Relaxed point defects in Ba2ZrO4 (I4/mmm)

Each is one defect in a periodic cell, named by the atoms that it adds and removes. Nearby atoms may have rearranged, and its site needn't be the most stable one. Unless it was free, the lattice is the bulk crystal's, which may come from another functional.

Rh in place of one Zr atom (Ba18O36RhZr8, charge +3, atomic moments summing to 3.6 μB), loosely relaxed in r2SCAN:
63
Lattice="-6.2947 -6.2947 -6.7371 -6.2947 6.2947 -6.7371 6.2947 -6.2947 -6.7371" pbc="T T T"
O -4.197 -8.389 -15.589
O -4.194 -4.214 -15.588
Ba -2.093 -10.487 -15.452
Ba -2.12 -6.301 -15.472
Ba -6.287 -2.126 -15.466
Ba -2.102 -2.101 -15.454
O -2.09 -8.427 -13.473
O -4.198 -6.298 -13.474
O -6.293 -4.195 -13.474
Zr -4.199 -4.201 -13.476
O -2.089 -4.168 -13.476
O -8.419 -2.092 -13.477
O -4.168 -2.092 -13.474
O -10.638 -0.003 -13.475
O -6.294 -0.003 -13.474
Zr -4.222 -0.003 -13.474
O -1.949 -0.004 -13.476
Ba -2.117 -6.292 -11.476
Ba -10.484 -2.1 -11.5
Ba -6.299 -2.128 -11.485
Ba -2.095 -2.105 -11.499
O 0.002 -0.003 -11.524
O -0.005 -8.466 -11.384
O -4.194 -8.384 -11.364
O -4.195 -4.206 -11.363
O 0.007 -4.131 -11.384
O -8.475 -0.001 -11.386
O -4.112 -0.006 -11.386
O -2.099 -2.091 -8.851
O -2.093 2.087 -8.85
O -2.181 -6.305 -8.826
O 2.184 -6.29 -8.826
O -6.29 -2.171 -8.828
O -6.296 2.161 -8.828
Ba -4.192 -4.2 -8.714
Ba -0.007 -4.174 -8.727
Ba -4.172 0.006 -8.736
Ba 0.001 -0.004 -8.705
Ba -4.198 4.188 -8.715
Zr -2.072 -6.297 -6.738
O -6.293 -4.328 -6.738
O -2.124 -4.208 -6.735
O 2.127 -4.208 -6.74
Zr -6.293 -2.079 -6.737
O -4.203 -2.132 -6.741
Zr -2.093 -2.099 -6.739
O 0.001 -2.105 -6.739
Zr 2.095 -2.099 -6.739
O -6.293 -0.002 -6.738
O -2.095 -0.003 -6.738
Zr -6.294 2.077 -6.738
O -4.202 2.126 -6.736
Zr -2.092 2.093 -6.738
O -6.294 4.32 -6.737
Rh -6.294 6.292 -6.736
Ba -4.198 -4.192 -4.761
Ba 4.193 -4.202 -4.761
Ba 0.001 -0.002 -4.769
Ba 0.009 -4.172 -4.746
Ba -4.173 -0.011 -4.74
O -2.094 -2.093 -4.627
O -2.102 2.085 -4.626
O 0.001 -0.005 -1.948

Rh in place of one Zr atom (Ba18O36RhZr8, charge -3, atomic moments summing to 2.1 μB), loosely relaxed in r2SCAN:
63
Lattice="-6.2947 -6.2947 -6.7371 -6.2947 6.2947 -6.7371 6.2947 -6.2947 -6.7371" pbc="T T T"
O -6.299 -6.287 -17.796
O -4.213 -8.375 -15.59
O -8.375 -4.193 -15.589
O -4.213 -4.2 -15.588
Ba -2.096 -6.286 -15.456
Ba -6.294 -2.094 -15.458
Ba -1.966 -10.613 -15.41
Ba -10.62 -1.962 -15.409
Ba -1.967 -1.958 -15.411
Ba -6.294 -6.285 -15.342
Zr -4.178 -8.406 -13.478
O -2.099 -8.356 -13.472
Zr -0.001 -8.379 -13.471
O -4.163 -6.287 -13.481
Zr -8.411 -4.168 -13.476
O -6.293 -4.157 -13.473
Zr -4.179 -4.168 -13.477
O -2.1 -4.218 -13.473
Zr -0.002 -4.194 -13.47
O -8.371 -2.096 -13.471
O -4.211 -2.097 -13.471
Ba -6.292 -6.288 -11.61
Ba -1.968 -10.617 -11.535
Ba -2.117 -6.286 -11.493
Ba -6.294 -2.094 -11.493
Ba -10.62 -1.963 -11.541
Ba -1.967 -1.959 -11.537
O -4.208 -8.364 -11.362
O -8.374 -4.21 -11.359
O -4.212 -4.208 -11.361
O -0.007 -8.355 -11.341
O -0.009 -4.219 -11.34
O -8.349 0.009 -11.337
O -4.244 0.006 -11.336
O -2.048 -6.286 -8.876
O 2.048 -6.287 -8.875
O -2.08 -2.083 -8.852
O -6.298 -2.027 -8.877
O -6.302 2.046 -8.875
Ba -4.326 -4.315 -8.671
Ba 0.001 -4.182 -8.721
Ba -4.199 0.01 -8.713
O -6.277 -4.06 -6.757
O -6.276 4.076 -6.756
O -4.069 -6.286 -6.74
Zr -2.091 -6.287 -6.737
O 0.002 -6.286 -6.734
Zr 2.092 -6.287 -6.737
O 4.07 -6.287 -6.738
Rh 6.287 -6.287 -6.731
O -2.075 -4.183 -6.733
O 2.083 -4.182 -6.735
O -4.188 -2.062 -6.734
Zr -2.116 -2.111 -6.74
O 0.003 -2.121 -6.737
O -6.27 0.008 -6.729
O -2.124 0.008 -6.744
O -4.188 2.078 -6.734
Ba -4.326 -4.317 -4.803
Ba 0.002 -4.184 -4.754
Ba -4.178 0.008 -4.76
O -2.081 -2.067 -4.624
O -0.008 0.008 -2.42

Rh in place of one Zr atom (Ba18O36RhZr8, charge -2, atomic moments summing to 1 μB), loosely relaxed in r2SCAN:
63
Lattice="-6.2947 -6.2947 -6.7371 -6.2947 6.2947 -6.7371 6.2947 -6.2947 -6.7371" pbc="T T T"
O -6.291 -6.288 -17.803
O -4.202 -8.381 -15.584
O -8.384 -4.188 -15.582
O -4.203 -4.193 -15.582
Ba -1.991 -10.593 -15.445
Ba -2.098 -6.286 -15.44
Ba -6.293 -2.09 -15.446
Ba -10.597 -1.983 -15.443
Ba -1.992 -1.978 -15.446
Ba -6.295 -6.285 -15.348
Zr -4.173 -8.409 -13.476
O -2.088 -8.385 -13.476
O -4.153 -6.287 -13.477
O 0.002 -6.286 -13.47
Zr -8.414 -4.165 -13.475
Zr -4.173 -4.165 -13.475
O -2.089 -4.188 -13.476
O -6.293 -4.145 -13.474
O -8.397 -2.083 -13.473
O -4.189 -2.084 -13.474
Ba -6.295 -6.287 -11.602
Ba -1.991 -10.596 -11.503
Ba -2.1 -6.286 -11.51
Ba -6.293 -2.092 -11.504
Ba -10.594 -1.984 -11.508
Ba -1.992 -1.979 -11.504
O -4.198 -8.376 -11.368
O -0.001 -8.378 -11.351
O -8.386 -4.196 -11.366
O -4.2 -4.196 -11.366
O -0.002 -4.193 -11.351
O -8.375 0.01 -11.348
O -4.215 0.008 -11.349
O -6.293 -6.287 -9.148
O -2.082 -6.286 -8.864
O 2.083 -6.286 -8.863
O -6.292 -2.074 -8.861
O -6.295 2.09 -8.862
O -2.089 -2.089 -8.846
Ba -4.302 -4.294 -8.705
Ba 0.002 -4.187 -8.709
Ba -4.194 0.01 -8.705
Rh -6.293 -6.287 -6.74
O -4.178 -6.287 -6.739
Zr -2.125 -6.287 -6.738
O 0.001 -6.286 -6.736
Zr 2.128 -6.287 -6.737
O 4.181 -6.287 -6.738
O -6.295 -4.179 -6.738
O -2.101 -4.195 -6.737
O 2.106 -4.195 -6.737
Zr -6.293 -2.121 -6.737
O -4.203 -2.089 -6.738
Zr -2.119 -2.114 -6.739
O 0.002 -2.134 -6.738
O -2.139 0.008 -6.74
Zr -6.293 2.138 -6.737
O -4.204 2.105 -6.738
O -6.295 4.195 -6.74
Ba -4.301 -4.296 -4.77
Ba 0.003 -4.186 -4.767
Ba -4.19 0.008 -4.77
O -2.092 -2.081 -4.631

Rh in place of one Zr atom (Ba18O36RhZr8, charge +2, atomic moments summing to 2.7 μB), loosely relaxed in r2SCAN:
63
Lattice="-6.2947 -6.2947 -6.7371 -6.2947 6.2947 -6.7371 6.2947 -6.2947 -6.7371" pbc="T T T"
O -8.372 -4.213 -15.591
O -4.212 -4.217 -15.59
Ba -2.102 -10.482 -15.454
Ba -2.129 -6.3 -15.47
Ba -6.291 -2.14 -15.468
Ba -2.109 -2.108 -15.454
O -2.087 -8.427 -13.474
O -4.196 -6.297 -13.474
O -6.293 -4.195 -13.474
Zr -4.192 -4.198 -13.475
O -2.087 -4.167 -13.476
O -8.414 -2.09 -13.477
O -4.172 -2.089 -13.475
O -10.641 -0.002 -13.475
Zr -8.364 -0.003 -13.475
O -6.294 -0.003 -13.475
Zr -4.223 -0.002 -13.475
O -1.947 -0.003 -13.475
Ba -2.127 -6.296 -11.479
Ba -10.478 -2.109 -11.497
Ba -6.296 -2.143 -11.482
Ba -2.103 -2.112 -11.497
O 0.002 -0.004 -11.519
O -0.002 -8.459 -11.382
O -4.213 -4.211 -11.359
O 0.005 -4.135 -11.381
O -8.479 -0.002 -11.384
O -4.107 -0.005 -11.386
O -2.08 -2.089 -8.854
O 2.08 -2.089 -8.854
O -2.186 -6.3 -8.827
O 2.188 -6.292 -8.828
O -6.292 -2.165 -8.831
O -6.295 2.157 -8.831
Ba -4.187 -4.191 -8.717
Ba -0.003 -4.159 -8.731
Ba -4.163 0.002 -8.733
Ba 0.001 -0.004 -8.708
Ba -4.188 4.183 -8.717
O -6.293 -4.326 -6.737
O -2.12 -4.211 -6.736
O 2.123 -4.211 -6.739
Zr -6.294 -2.08 -6.738
O -4.205 -2.133 -6.74
Zr -2.1 -2.102 -6.738
O 0.001 -2.106 -6.738
Zr 2.103 -2.102 -6.738
O -6.293 -0.003 -6.738
O -2.095 -0.003 -6.738
Zr -6.293 2.075 -6.738
O -4.205 2.127 -6.737
Zr -2.1 2.096 -6.738
O -6.293 4.319 -6.739
Rh -6.294 6.292 -6.737
Ba -4.188 -4.188 -4.759
Ba 4.187 -4.192 -4.759
Ba 0.003 -0.003 -4.766
Ba 0.006 -4.159 -4.745
Ba -4.163 -0.008 -4.743
O -2.077 -2.086 -4.622
O 2.082 -2.085 -4.622
O -2.081 2.079 -4.622
O 0.001 -0.003 -1.955

Rh in place of one Zr atom (Ba48O96RhZr23, charge +1, atomic moments summing to 1.9 μB), relaxed in r2SCAN:
168
Lattice="-12.5893 8.3929 0 -12.5893 -8.3929 0 0 8.3929 13.4742" pbc="T T T"
O -12.59 -6.368 0
Zr -16.787 -4.194 0
O -14.685 -4.204 0
Zr -12.589 -4.209 0
O -10.494 -4.204 0
Zr -8.392 -4.194 0
O -6.295 -4.196 0
O -20.997 -2.096 0
O -16.791 -2.097 0
O -12.589 -2.12 0
O -8.388 -2.097 0
O -4.182 -2.096 0
O -23.159 0.001 0
Zr -21.001 0 0
O -18.917 0 0
Zr -16.794 0 0
O -14.692 0 0
Zr -12.589 0.001 0
O -10.487 0 0
Zr -8.385 0 0
O -6.262 0 0
Zr -4.178 0 0
O -2.019 0 0
Rh 0 0 0
O -20.997 2.096 0
O -16.791 2.098 0
O -12.589 2.12 0.001
O -8.388 2.098 0.001
O -4.182 2.096 0
Zr -16.787 4.195 0
O -14.685 4.205 0.001
Zr -12.589 4.21 0.001
O -10.494 4.205 0
Zr -8.392 4.195 0
O -6.295 4.197 0.001
O -12.589 6.369 0.001
O -12.589 8.394 1.929
Ba -18.89 -2.098 1.987
Ba -14.694 -2.098 1.986
Ba -10.484 -2.098 1.986
Ba -6.289 -2.098 1.987
Ba -23.082 2.101 1.961
Ba -18.89 2.1 1.987
Ba -14.694 2.1 1.986
Ba -10.485 2.1 1.986
Ba -6.289 2.1 1.987
Ba -2.097 2.101 1.961
Ba -14.686 6.294 1.961
Ba -10.493 6.294 1.961
O -16.779 -4.202 2.111
O -12.59 -4.242 2.103
O -8.4 -4.202 2.111
O -21.036 0.001 2.105
O -16.801 0.001 2.108
O -12.59 0 2.103
O -8.378 0 2.108
O -4.143 0 2.105
O -16.779 4.204 2.111
O -12.589 4.242 2.104
O -8.4 4.204 2.111
O -14.688 -2.096 4.623
O -10.491 -2.096 4.623
O -23.106 2.079 4.615
O -18.878 2.1 4.622
O -14.688 2.097 4.623
O -10.491 2.097 4.623
O -6.301 2.1 4.622
O -2.073 2.079 4.615
O -18.891 6.293 4.622
O -14.662 6.315 4.615
O -10.516 6.315 4.615
O -6.288 6.293 4.622
Ba -12.59 -4.201 4.753
Ba -16.789 0 4.755
Ba -12.59 0 4.75
Ba -8.39 0 4.755
Ba -20.983 4.198 4.756
Ba -16.785 4.195 4.756
Ba -12.59 4.201 4.753
Ba -8.394 4.195 4.756
Ba -4.196 4.198 4.756
Ba -16.78 8.393 4.755
Ba -12.589 8.393 4.771
Ba -8.399 8.393 4.755
Zr -14.686 -2.098 6.738
O -12.59 -2.088 6.739
Zr -10.493 -2.098 6.738
O -14.677 0.001 6.74
O -10.502 0.001 6.74
O -6.295 0 6.737
O -20.986 2.097 6.728
Zr -18.884 2.098 6.737
O -16.783 2.097 6.747
Zr -14.686 2.099 6.738
O -12.59 2.089 6.74
Zr -10.493 2.099 6.738
O -8.396 2.097 6.747
Zr -6.295 2.098 6.737
O -4.194 2.097 6.728
O -23.086 4.197 6.737
O -18.884 4.197 6.738
O -14.682 4.197 6.737
O -10.497 4.197 6.737
O -6.295 4.197 6.738
O -2.093 4.197 6.737
O -20.986 6.296 6.747
Zr -18.884 6.296 6.737
O -16.783 6.297 6.728
Zr -14.686 6.295 6.737
O -12.59 6.305 6.735
Zr -10.493 6.295 6.737
O -8.396 6.296 6.728
Zr -6.295 6.296 6.737
O -4.194 6.296 6.747
O -14.677 8.393 6.734
O -10.502 8.393 6.734
O -6.295 8.393 6.737
Zr -14.686 10.491 6.737
O -12.59 10.482 6.735
Zr -10.493 10.491 6.737
Ba -16.78 0.001 8.72
Ba -12.589 0.001 8.703
Ba -8.399 0.001 8.72
Ba -20.983 4.196 8.719
Ba -16.785 4.198 8.719
Ba -12.59 4.192 8.722
Ba -8.394 4.199 8.719
Ba -4.196 4.196 8.719
Ba -16.789 8.394 8.72
Ba -12.59 8.394 8.725
Ba -8.39 8.393 8.72
Ba -12.59 12.595 8.722
O -18.891 2.1 8.853
O -14.663 2.079 8.86
O -10.516 2.079 8.86
O -6.288 2.101 8.853
O -23.106 6.315 8.86
O -18.878 6.293 8.853
O -14.688 6.297 8.852
O -10.491 6.297 8.851
O -6.301 6.293 8.853
O -2.073 6.315 8.86
O -14.688 10.49 8.851
O -10.491 10.49 8.851
O -16.778 4.19 11.364
O -12.589 4.151 11.371
O -8.4 4.19 11.364
O -21.035 8.393 11.37
O -16.801 8.393 11.367
O -12.589 8.393 11.372
O -8.378 8.393 11.367
O -4.143 8.393 11.37
O -16.779 12.596 11.364
O -12.589 12.635 11.371
O -8.4 12.596 11.364
O -12.589 -0.001 11.545
Ba -14.686 2.1 11.514
Ba -10.493 2.1 11.514
Ba -23.082 6.293 11.514
Ba -18.89 6.294 11.488
Ba -14.694 6.294 11.489
Ba -10.485 6.294 11.489
Ba -6.289 6.294 11.488
Ba -2.097 6.293 11.514
Ba -18.89 10.492 11.488
Ba -14.694 10.492 11.489
Ba -10.485 10.492 11.489
Ba -6.289 10.492 11.488

Rh in place of one Zr atom (Ba48O96RhZr23, atomic moments summing to 0.9 μB), relaxed in r2SCAN:
168
Lattice="-12.5893 8.3929 0 -12.5893 -8.3929 0 0 8.3929 13.4742" pbc="T T T"
O -12.589 -6.322 -0.001
Zr -16.781 -4.199 0
O -14.686 -4.197 0
Zr -12.589 -4.222 0
O -10.492 -4.196 0
Zr -8.397 -4.199 0
O -6.294 -4.197 0
O -21.001 -2.097 0
O -16.794 -2.097 0
O -12.589 -2.11 0
O -8.384 -2.097 0
O -4.177 -2.097 0
O -23.157 -0.001 -0.001
Zr -21.014 -0.001 0
O -18.92 -0.001 0
Zr -16.798 -0.001 0
O -14.694 -0.001 0
Zr -12.589 -0.001 0
O -10.484 -0.001 0
Zr -8.38 -0.001 0
O -6.258 -0.001 0
Zr -4.164 -0.001 0
O -2.02 -0.001 0
Rh 0 -0.001 0
O -21.001 2.095 0
O -16.794 2.096 0
O -12.589 2.11 0
O -8.384 2.096 0
O -4.177 2.095 0
Zr -16.781 4.197 0
O -14.686 4.195 0
Zr -12.589 4.22 0
O -10.492 4.195 0
Zr -8.397 4.197 0
O -6.294 4.195 0
O -12.589 6.32 0
Ba -18.897 -2.096 1.982
Ba -14.687 -2.107 1.981
Ba -10.491 -2.107 1.981
Ba -6.281 -2.096 1.982
Ba -23.123 2.069 1.952
Ba -18.897 2.095 1.982
Ba -14.687 2.107 1.98
Ba -10.491 2.107 1.981
Ba -6.282 2.095 1.983
Ba -2.055 2.07 1.952
Ba -14.644 6.321 1.951
Ba -10.534 6.322 1.951
O -12.589 8.392 2.026
O -16.792 -4.193 2.112
O -12.589 -4.199 2.113
O -8.387 -4.192 2.113
O -21.032 0 2.106
O -16.801 0 2.111
O -12.589 0 2.109
O -8.377 0 2.111
O -4.146 0 2.107
O -16.792 4.191 2.113
O -12.589 4.2 2.114
O -8.387 4.191 2.113
O -14.686 -2.095 4.626
O -10.492 -2.095 4.626
O -23.097 2.084 4.616
O -18.882 2.099 4.623
O -14.686 2.093 4.626
O -10.491 2.093 4.626
O -6.295 2.099 4.623
O -2.082 2.083 4.616
O -18.885 6.292 4.623
O -14.67 6.307 4.616
O -10.508 6.307 4.616
O -6.293 6.292 4.623
Ba -20.987 4.194 4.748
Ba -16.78 4.197 4.748
Ba -8.398 4.196 4.748
Ba -4.191 4.194 4.748
Ba -12.589 8.392 4.746
Ba -12.589 -4.2 4.751
Ba -16.791 -0.002 4.753
Ba -12.589 -0.001 4.754
Ba -8.387 -0.001 4.753
Ba -12.589 4.195 4.75
Ba -16.782 8.391 4.751
Ba -8.397 8.391 4.75
Zr -14.685 -2.098 6.741
O -12.589 -2.093 6.74
Zr -10.493 -2.098 6.741
O -14.681 -0.001 6.744
O -10.497 -0.001 6.744
O -6.294 -0.001 6.737
O -20.985 2.097 6.73
Zr -18.884 2.096 6.737
O -16.783 2.097 6.743
Zr -14.685 2.096 6.741
O -12.589 2.092 6.74
Zr -10.493 2.096 6.741
O -8.395 2.097 6.744
Zr -6.294 2.096 6.737
O -4.194 2.097 6.73
O -23.084 4.196 6.737
O -18.884 4.195 6.737
O -14.684 4.196 6.737
O -10.495 4.196 6.737
O -6.294 4.195 6.737
O -2.094 4.196 6.737
O -20.985 6.294 6.744
Zr -18.884 6.294 6.737
O -16.783 6.294 6.73
Zr -14.685 6.295 6.733
O -12.589 6.3 6.734
Zr -10.493 6.295 6.733
O -8.395 6.294 6.73
Zr -6.294 6.294 6.737
O -4.194 6.294 6.744
O -14.681 8.392 6.73
O -10.497 8.392 6.73
O -6.294 8.392 6.737
Zr -14.685 10.489 6.733
O -12.589 10.484 6.734
Zr -10.493 10.489 6.733
Ba -16.782 -0.001 8.723
Ba -12.589 0 8.728
Ba -8.397 -0.001 8.723
Ba -20.987 4.198 8.726
Ba -16.78 4.195 8.726
Ba -12.589 4.195 8.723
Ba -8.398 4.195 8.725
Ba -4.191 4.198 8.726
Ba -16.791 8.393 8.721
Ba -12.589 8.393 8.72
Ba -8.387 8.393 8.721
Ba -12.589 12.59 8.724
O -14.686 6.298 8.848
O -10.492 6.298 8.848
O -14.687 10.487 8.848
O -10.491 10.487 8.848
O -18.885 2.099 8.851
O -14.671 2.084 8.858
O -10.507 2.084 8.858
O -6.294 2.099 8.851
O -23.097 6.307 8.858
O -18.882 6.293 8.851
O -6.296 6.292 8.851
O -2.081 6.308 8.858
O -12.589 -0.001 11.447
O -16.792 4.2 11.361
O -12.589 4.194 11.36
O -8.386 4.2 11.361
O -21.032 8.392 11.367
O -16.801 8.392 11.363
O -12.589 8.392 11.364
O -8.376 8.392 11.363
O -4.145 8.392 11.367
O -16.792 12.583 11.361
O -12.589 12.591 11.36
O -8.386 12.583 11.361
Ba -14.644 2.069 11.522
Ba -10.534 2.069 11.522
Ba -23.123 6.321 11.523
Ba -18.897 6.296 11.491
Ba -14.687 6.285 11.493
Ba -10.491 6.285 11.493
Ba -6.28 6.296 11.491
Ba -2.055 6.32 11.523
Ba -18.897 10.487 11.491
Ba -14.687 10.499 11.493
Ba -10.491 10.498 11.493
Ba -6.282 10.487 11.491
